Relaxed crystal structures

Te2Cl (Fmmm), relaxed in r2SCAN+D4:
{"group": "Fmmm", "cell": {"a": 12.299, "b": 8.97, "c": 6.793}, "sites": [["Te", "16o", 0.1113, 0.1538, 0], ["Cl", "8g", 0.3457, 0, 0]]}

Te2Cl (C2/m), relaxed in r2SCAN+D4:
{"group": "C2/m", "cell": {"a": 10.271, "b": 7.593, "c": 5.094, "beta": 103.79}, "sites": [["Te", "4g", 0, 0.2601, 0], ["Te", "4i", 0.1139, 0, 0.7293], ["Cl", "4i", 0.1546, 0.5, 0.7334]]}

PtTeCl (C2/m), relaxed in r2SCAN+D4:
{"group": "C2/m", "cell": {"a": 9.862, "b": 7.341, "c": 4.67, "beta": 93.99}, "sites": [["Pt", "4g", 0, 0.2577, 0], ["Te", "4i", 0.1048, 0, 0.7323], ["Cl", "4i", 0.1175, 0.5, 0.7728]]}

PtTeCl (P21/c), no spin, relaxed in r2SCAN+D4:
{"group": "P2_1/c", "cell": {"a": 4.931, "b": 4.737, "c": 14.338, "beta": 112.42}, "sites": [["Pt", "4e", -0.008, 0.0031, 0.1314], ["Te", "4e", 0.2228, 0.2814, 0.0299], ["Cl", "4e", 0.267, 0.2574, 0.2826]]}

PtTeCl (P-1), relaxed in r2SCAN+D4:
{"group": "P-1", "cell": {"a": 6.2, "b": 5.78, "c": 4.584, "alpha": 91.77, "beta": 73.32, "gamma": 82.96}, "sites": [["Pt", "1a", 0, 0, 0], ["Pt", "1e", 0.5, 0.5, 0], ["Te", "2i", 0.3187, 0.13, 0.2155], ["Cl", "2i", 0.2081, 0.6387, 0.8023]]}

PtTeCl (P-1), no spin, relaxed in r2SCAN+D4:
{"group": "P-1", "cell": {"a": 8.39, "b": 8.361, "c": 7.128, "alpha": 125.62, "beta": 126.41, "gamma": 84.25}, "sites": [["Pt", "2i", 0.7557, 0.7372, -0.0143], ["Pt", "2i", 0.2429, 0.7345, -0.0255], ["Te", "2i", 0.9777, 0.0854, 0.2193], ["Te", "2i", 0.5852, 0.9541, 0.1969], ["Cl", "2i", 0.9085, 0.5407, 0.7618], ["Cl", "2i", 0.5634, 0.4091, 0.7811]]}

Pt5Te2Cl8 (C2/m), relaxed in r2SCAN+D4:
{"group": "C2/m", "cell": {"a": 10.054, "b": 16.679, "c": 4.414, "beta": 88.23}, "sites": [["Pt", "4g", 0, 0.1142, 0], ["Pt", "4h", 0, 0.3088, 0.5], ["Pt", "2b", 0, 0.5, 0], ["Te", "4i", 0.1059, 0, 0.2812], ["Cl", "8j", 0.1272, 0.2122, 0.2603], ["Cl", "8j", 0.1252, 0.4042, 0.2402]]}

Te2Cl (P-1), no spin, relaxed in r2SCAN+D4:
{"group": "P-1", "cell": {"a": 6.932, "b": 7.262, "c": 5.653, "alpha": 71.81, "beta": 111.92, "gamma": 66.51}, "sites": [["Te", "1d", 0.5, 0, 0], ["Te", "1c", 0, 0.5, 0], ["Te", "2i", 0.176, -0.0091, 0.2343], ["Cl", "2i", 0.2758, 0.4601, 0.7752]]}

AuTeCl (P-3), relaxed in r2SCAN+D4:
{"group": "P-3", "cell": {"a": 10.392, "c": 5.679}, "sites": [["Au", "6g", 0.4333, 0.1489, -0.0265], ["Te", "6g", 0.6137, 0.1023, 0.2331], ["Cl", "6g", 0.276, 0.1763, 0.7038]]}

PtTeCl (P21/c), relaxed in r2SCAN+D4:
{"group": "P2_1/c", "cell": {"a": 5.78, "b": 7.83, "c": 6.672, "beta": 86.5}, "sites": [["Pt", "4e", -0.0029, 0.1258, 0.2536], ["Te", "4e", 0.2383, 0.1232, 0.9119], ["Cl", "4e", 0.7558, 0.119, 0.5725]]}

PtTeCl (P21/c), relaxed in r2SCAN+D4:
{"group": "P2_1/c", "cell": {"a": 4.932, "b": 4.737, "c": 14.338, "beta": 112.42}, "sites": [["Pt", "4e", -0.008, 0.0031, 0.1314], ["Te", "4e", 0.2228, 0.2814, 0.0299], ["Cl", "4e", 0.267, 0.2575, 0.2826]]}

PtTeCl (P21/c), relaxed in r2SCAN+rVV10:
{"group": "P2_1/c", "cell": {"a": 4.71, "b": 4.795, "c": 14.374, "beta": 112.59}, "sites": [["Pt", "4e", -0.014, 0.0012, 0.1305], ["Te", "4e", 0.2324, 0.2798, 0.0312], ["Cl", "4e", 0.2742, 0.2491, 0.2825]]}
